Relaxed crystal structures

Zn4TeSe3 (R3m), relaxed in HSE06:
{"group": "R3m", "cell": {"a": 4.113, "c": 40.282}, "sites": [["Zn", "3a", 0, 0, 0], ["Zn", "3a", 0, 0, 0.2419], ["Zn", "3a", 0, 0, 0.4945], ["Zn", "3a", 0, 0, 0.747], ["Te", "3a", 0, 0, 0.3078], ["Se", "3a", 0, 0, 0.061], ["Se", "3a", 0, 0, 0.5558], ["Se", "3a", 0, 0, 0.8084]]}

Zn4TeSe3 (I-42m), relaxed in HSE06:
{"group": "I-42m", "cell": {"a": 5.815, "c": 11.611}, "sites": [["Te", "2a", 0, 0, 0], ["Se", "2b", 0, 0, 0.5], ["Se", "4d", 0, 0.5, 0.25], ["Zn", "8i", 0.2614, 0.2614, 0.1295]]}

Hg2ZnSe3 (Cc), relaxed in HSE06:
{"group": "Cc", "cell": {"a": 7.354, "b": 12.776, "c": 7.347, "beta": 109.26}, "sites": [["Hg", "4a", 0, 0.084, 0], ["Hg", "4a", 0.0035, 0.2554, 0.5007], ["Zn", "4a", 0.0006, 0.42, -0.0001], ["Se", "4a", 0.1154, 0.4269, 0.3595], ["Se", "4a", 0.1204, 0.2609, 0.8843], ["Se", "4a", 0.1443, 0.085, 0.3844]]}
